Relaxed structures: P6422 TaSi2(10-10) on I41/amd Sn(100)

3 cells of TaSi2(10-10) on 5 of Sn(100), with [0001] along [01-1]; the film is strained by +3.6% and −4.2% in the plane and +0.3% along its normal. The learned potential PET-MAD placed the film on the substrate, for up to three pairs of terminations. DFT then relaxed up to 6 Å on each side of the interface, with the rest of the substrate held and the rest of the film rigid, and the same atoms of each slab alone.

The interface (54 Si, 40 Sn and 27 Ta atoms), relaxed in r2SCAN+rVV10:
121
Lattice="3.1853 5.8365 0 -12.7411 5.8365 0 0 0 35.84" pbc="T T F"
Sn -3.623 2.922 7.054
Sn -0.438 2.922 7.054
Sn -9.995 5.84 7.094
Sn -6.81 5.84 7.094
Sn -3.624 5.84 7.094
Sn -0.439 5.84 7.094
Sn 2.746 5.84 7.094
Sn -9.994 8.759 7.054
Sn -6.809 8.759 7.054
Sn -3.623 8.759 7.054
Sn -4.948 2.917 9.794
Sn -1.763 2.916 9.794
Sn 1.422 2.916 9.794
Sn -11.792 5.835 9.812
Sn -8.607 5.835 9.812
Sn -5.422 5.835 9.812
Sn -2.237 5.835 9.812
Sn 0.949 5.835 9.812
Sn -8.133 8.753 9.794
Sn -4.948 8.753 9.794
Sn -3.934 2.825 12.645
Sn -3.325 5.769 12.589
Sn -10.059 8.812 12.559
Sn 0.045 5.776 12.736
Sn -3.96 8.716 12.707
Sn -0.01 0.106 12.843
Sn -0.854 2.939 12.78
Sn -9.642 5.847 12.819
Sn -6.451 5.799 12.793
Sn -7.007 8.731 12.984
Sn 1.618 3.374 15.276
Sn -2.619 5.769 15.425
Sn -4.972 2.726 15.451
Sn -1.467 2.778 15.718
Sn -5.585 5.742 15.728
Sn -9.617 6.532 15.695
Sn 0.366 6.011 15.948
Sn -9.091 11.297 15.889
Sn -7.5 8.713 16.028
Sn -4.577 9.304 16.238
Ta 0.812 2.029 17.606
Ta -3.449 4.059 17.577
Ta -7.673 6.047 17.654
Si -1.438 5.534 18.149
Si -9.966 9.424 18.126
Si -1.238 0.632 18.195
Si -5.425 2.559 18.199
Si -9.729 4.584 18.177
Si -5.583 7.431 18.16
Si -1.321 3.072 18.706
Si -5.541 5.013 18.768
Si -9.822 6.983 18.786
Ta -3.398 1.597 19.539
Ta -7.646 3.534 19.476
Ta 0.76 4.536 19.528
Ta -11.916 5.48 19.503
Ta -3.454 6.478 19.543
Ta -7.702 8.44 19.469
Si 0.81 2.09 20.353
Si -3.432 4.04 20.357
Si -7.683 5.986 20.354
Si -1.236 0.597 20.919
Si -5.474 2.55 20.921
Si -9.728 4.497 20.904
Si -1.394 5.523 20.918
Si -5.633 7.485 20.906
Si -9.892 9.415 20.898
Ta -1.314 3.063 21.637
Ta -5.561 5.014 21.633
Ta -9.804 6.96 21.63
Si -3.454 1.611 22.217
Si -7.695 3.556 22.209
Si 0.825 4.519 22.214
Si -11.943 5.497 22.207
Si -3.42 6.468 22.214
Si -7.669 8.416 22.202
Si 0.811 2.088 22.96
Si -3.435 4.04 22.961
Si -7.683 5.986 22.96
Ta -1.299 0.609 23.649
Ta -5.546 2.555 23.649
Ta -9.793 4.5 23.649
Ta -1.326 5.521 23.646
Ta -5.573 7.467 23.646
Ta -9.82 9.412 23.646
Si -1.311 3.066 24.432
Si -5.558 5.012 24.432
Si -9.805 6.957 24.432
Si -3.364 1.593 25.025
Si -7.611 3.538 25.025
Si 0.737 4.537 25.024
Si -11.858 5.484 25.025
Si -3.511 6.482 25.024
Si -7.758 8.428 25.024
Ta 0.812 2.092 25.707
Ta -3.435 4.037 25.707
Ta -7.682 5.983 25.707
Si -1.358 0.622 26.298
Si -5.605 2.567 26.298
Si -9.852 4.513 26.298
Si -1.266 5.504 26.3
Si -5.513 7.449 26.3
Si -9.76 9.395 26.3
Si -1.31 3.063 27.11
Si -5.557 5.009 27.11
Si -9.804 6.955 27.11
Ta -3.467 1.624 27.73
Ta -7.714 3.57 27.73
Ta 0.841 4.502 27.729
Ta -11.961 5.515 27.73
Ta -3.406 6.447 27.729
Ta -7.653 8.393 27.729
Si 0.816 2.089 28.494
Si -3.431 4.035 28.494
Si -7.678 5.98 28.494
Si -1.334 0.874 28.854
Si -5.581 2.819 28.854
Si -9.828 4.765 28.854
Si -1.291 5.256 28.855
Si -5.538 7.201 28.855
Si -9.785 9.147 28.855

The strained slab of P6422 TaSi2(10-10) alone (54 Si and 27 Ta atoms), relaxed in r2SCAN+rVV10:
81
Lattice="3.1853 5.8365 0 -12.7411 5.8365 0 0 0 25.6" pbc="T T F"
Ta 0.819 2.095 7.222
Ta -3.428 4.04 7.222
Ta -7.676 5.986 7.222
Si -1.16 0.591 7.51
Si -5.407 2.536 7.51
Si -9.654 4.482 7.511
Si -1.449 5.541 7.509
Si -5.696 7.486 7.509
Si -9.943 9.432 7.509
Si -1.306 3.064 8.28
Si -5.553 5.009 8.28
Si -9.8 6.955 8.28
Ta -3.388 1.578 8.969
Ta -7.635 3.523 8.969
Ta 0.778 4.55 8.968
Ta -11.882 5.469 8.969
Ta -3.469 6.496 8.968
Ta -7.716 8.441 8.968
Si 0.818 2.092 9.844
Si -3.429 4.037 9.844
Si -7.676 5.983 9.844
Si -1.212 0.604 10.354
Si -5.459 2.55 10.354
Si -9.706 4.495 10.354
Si -1.398 5.524 10.354
Si -5.645 7.469 10.353
Si -9.892 9.415 10.354
Ta -1.306 3.064 11.112
Ta -5.553 5.01 11.112
Ta -9.8 6.955 11.112
Si -3.447 1.604 11.678
Si -7.694 3.55 11.678
Si 0.836 4.524 11.678
Si -11.941 5.495 11.678
Si -3.411 6.47 11.678
Si -7.658 8.415 11.678
Si 0.818 2.091 12.441
Si -3.429 4.037 12.441
Si -7.676 5.982 12.441
Ta -1.292 0.608 13.121
Ta -5.539 2.554 13.121
Ta -9.786 4.499 13.121
Ta -1.319 5.52 13.118
Ta -5.566 7.466 13.118
Ta -9.813 9.411 13.118
Si -1.304 3.065 13.904
Si -5.551 5.011 13.904
Si -9.798 6.956 13.904
Si -3.357 1.592 14.497
Si -7.604 3.537 14.497
Si 0.743 4.536 14.496
Si -11.851 5.482 14.497
Si -3.504 6.481 14.496
Si -7.751 8.427 14.496
Ta 0.818 2.091 15.179
Ta -3.429 4.037 15.179
Ta -7.676 5.982 15.179
Si -1.351 0.621 15.77
Si -5.598 2.566 15.77
Si -9.845 4.512 15.77
Si -1.259 5.503 15.772
Si -5.506 7.448 15.772
Si -9.753 9.394 15.772
Si -1.304 3.062 16.582
Si -5.551 5.008 16.582
Si -9.798 6.954 16.582
Ta -3.46 1.623 17.201
Ta -7.707 3.568 17.201
Ta 0.848 4.501 17.201
Ta -11.954 5.514 17.201
Ta -3.4 6.446 17.201
Ta -7.646 8.392 17.201
Si 0.823 2.088 17.966
Si -3.424 4.034 17.966
Si -7.671 5.979 17.966
Si -1.327 0.873 18.326
Si -5.574 2.818 18.326
Si -9.822 4.764 18.326
Si -1.285 5.255 18.327
Si -5.531 7.2 18.327
Si -9.778 9.146 18.327

The interface (54 Si, 40 Sn and 27 Ta atoms), relaxed in r2SCAN+rVV10:
121
Lattice="3.1853 5.8365 0 -12.7411 5.8365 0 0 0 35.84" pbc="T T F"
Sn -3.623 2.922 6.83
Sn -0.438 2.922 6.83
Sn -9.994 8.759 6.83
Sn -6.809 8.759 6.83
Sn -3.623 8.759 6.83
Sn -9.995 5.84 6.869
Sn -6.81 5.84 6.869
Sn -3.624 5.84 6.869
Sn -0.439 5.84 6.869
Sn 2.746 5.84 6.869
Sn -4.948 2.917 9.57
Sn -1.763 2.916 9.57
Sn 1.422 2.916 9.57
Sn -11.792 5.835 9.588
Sn -8.607 5.835 9.588
Sn -5.422 5.835 9.588
Sn -2.237 5.835 9.588
Sn 0.949 5.835 9.588
Sn -8.133 8.753 9.57
Sn -4.948 8.753 9.57
Sn -3.889 2.927 12.413
Sn -6.475 5.864 12.428
Sn -0.746 2.954 12.511
Sn -9.633 5.837 12.516
Sn -0.059 5.841 12.528
Sn -3.171 5.866 12.504
Sn -7.125 8.786 12.51
Sn -4.016 8.762 12.498
Sn 3.069 5.869 12.588
Sn -10.246 8.768 12.573
Sn -4.553 3.062 15.257
Sn -5.835 5.757 15.277
Sn -1.563 2.885 15.419
Sn 1.546 2.964 15.423
Sn -8.82 5.964 15.407
Sn -11.911 5.864 15.453
Sn -2.78 5.747 15.689
Sn 0.575 5.817 15.674
Sn -7.748 8.85 15.707
Sn -4.425 8.954 15.697
Si -1.136 4.849 17.723
Si 2.482 6.026 17.701
Si -5.463 6.816 17.681
Si -1.742 7.988 17.704
Si -9.706 8.769 17.695
Si -6.056 9.983 17.719
Si -0.912 2.518 18.297
Si -9.491 6.457 18.333
Si -5.194 4.486 18.404
Ta -3.113 6.01 18.948
Ta -4.095 8.797 18.948
Ta 1.13 4.058 19.041
Ta 0.178 6.844 19.025
Ta -7.382 7.973 19.006
Ta -8.344 10.749 19.036
Si -3.075 3.515 19.704
Si -7.32 5.462 19.698
Si -11.568 7.405 19.767
Si -1.047 5.011 20.41
Si 2.338 5.912 20.419
Si -5.295 6.955 20.395
Si -1.914 7.857 20.4
Si -9.546 8.898 20.418
Si -6.164 9.799 20.41
Ta -0.959 2.541 21.123
Ta -5.199 4.488 21.134
Ta -9.435 6.434 21.127
Si 1.177 3.997 21.712
Si -3.065 5.943 21.692
Si 0.1 6.925 21.705
Si -7.308 7.888 21.701
Si -4.145 8.87 21.692
Si -8.385 10.816 21.711
Si -3.075 3.516 22.413
Si -7.32 5.46 22.413
Si -11.568 7.406 22.417
Ta -0.963 4.998 23.133
Ta 2.249 5.922 23.136
Ta -5.21 6.944 23.133
Ta -1.998 7.868 23.136
Ta -9.457 8.889 23.133
Ta -6.245 9.813 23.136
Si -0.949 2.543 23.925
Si -5.196 4.489 23.925
Si -9.443 6.434 23.925
Si 1.097 4.038 24.535
Si -3.15 5.984 24.535
Si 0.186 6.882 24.535
Si -7.397 7.929 24.535
Si -4.061 8.827 24.535
Si -8.308 10.773 24.535
Ta -3.074 3.515 25.188
Ta -7.321 5.461 25.188
Ta -11.568 7.406 25.188
Si 2.238 5.946 25.849
Si -2.009 7.891 25.849
Si -6.256 9.837 25.849
Si -0.951 4.971 25.853
Si -5.198 6.917 25.853
Si -9.445 8.862 25.853
Si -0.947 2.541 26.48
Si -5.194 4.487 26.48
Si -9.441 6.432 26.48
Ta 1.139 4.015 27.233
Ta -3.107 5.961 27.233
Ta 0.146 6.907 27.229
Ta -7.354 7.906 27.233
Ta -4.101 8.853 27.229
Ta -8.348 10.798 27.229
Si -3.083 3.511 28.061
Si -7.33 5.457 28.061
Si -11.577 7.402 28.061
Si -0.888 5.024 28.686
Si 2.178 5.907 28.684
Si -5.135 6.97 28.686
Si -2.069 7.852 28.684
Si -9.382 8.915 28.686
Si -6.316 9.798 28.684
Ta -0.958 2.548 29.065
Ta -5.205 4.494 29.065
Ta -9.452 6.439 29.065

The strained slab of P6422 TaSi2(10-10) alone (54 Si and 27 Ta atoms), relaxed in r2SCAN+rVV10:
81
Lattice="3.1853 5.8365 0 -12.7411 5.8365 0 0 0 25.6" pbc="T T F"
Si -1.208 4.888 7.118
Si 2.49 6.068 7.119
Si -5.455 6.833 7.118
Si -1.757 8.014 7.119
Si -9.703 8.777 7.12
Si -6.005 9.957 7.117
Si -0.952 2.559 7.743
Si -5.199 4.505 7.743
Si -9.446 6.449 7.743
Ta 1.092 4.076 8.358
Ta -3.154 6.021 8.358
Ta 0.188 6.879 8.358
Ta -7.402 7.966 8.358
Ta -4.059 8.824 8.358
Ta -8.306 10.769 8.358
Si -3.075 3.532 9.09
Si -7.322 5.477 9.091
Si -11.569 7.423 9.09
Si -1.055 5.019 9.729
Si 2.336 5.934 9.729
Si -5.302 6.964 9.729
Si -1.911 7.88 9.729
Si -9.549 8.909 9.729
Si -6.158 9.825 9.729
Ta -0.952 2.558 10.504
Ta -5.199 4.503 10.504
Ta -9.446 6.449 10.504
Si 1.179 4.013 11.05
Si -3.068 5.959 11.05
Si -7.315 7.904 11.05
Si 0.104 6.938 11.05
Si -4.143 8.884 11.05
Si -8.39 10.829 11.051
Si -3.075 3.53 11.778
Si -7.323 5.476 11.778
Si -11.57 7.421 11.778
Ta -0.964 5.013 12.49
Ta 2.248 5.937 12.492
Ta -5.211 6.958 12.49
Ta -1.999 7.883 12.492
Ta -9.458 8.904 12.49
Ta -6.246 9.828 12.492
Si -0.95 2.558 13.281
Si -5.197 4.504 13.281
Si -9.444 6.449 13.281
Si 1.096 4.053 13.892
Si -3.151 5.999 13.892
Si 0.185 6.896 13.891
Si -7.398 7.944 13.892
Si -4.062 8.842 13.891
Si -8.309 10.787 13.891
Ta -3.075 3.53 14.544
Ta -7.322 5.476 14.544
Ta -11.569 7.421 14.544
Si -0.952 4.986 15.21
Si 2.237 5.96 15.206
Si -5.199 6.931 15.21
Si -2.01 7.906 15.206
Si -9.446 8.877 15.21
Si -6.257 9.851 15.206
Si -0.948 2.556 15.836
Si -5.195 4.501 15.836
Si -9.442 6.447 15.836
Ta 1.138 4.03 16.589
Ta -3.109 5.976 16.589
Ta 0.144 6.922 16.586
Ta -7.356 7.921 16.589
Ta -4.103 8.868 16.586
Ta -8.35 10.813 16.586
Si -3.084 3.526 17.417
Si -7.331 5.471 17.417
Si -11.578 7.417 17.417
Si -0.889 5.039 18.042
Si 2.177 5.922 18.04
Si -5.136 6.984 18.042
Si -2.07 7.867 18.04
Si -9.383 8.93 18.042
Si -6.317 9.813 18.04
Ta -0.959 2.563 18.422
Ta -5.206 4.508 18.422
Ta -9.453 6.454 18.422
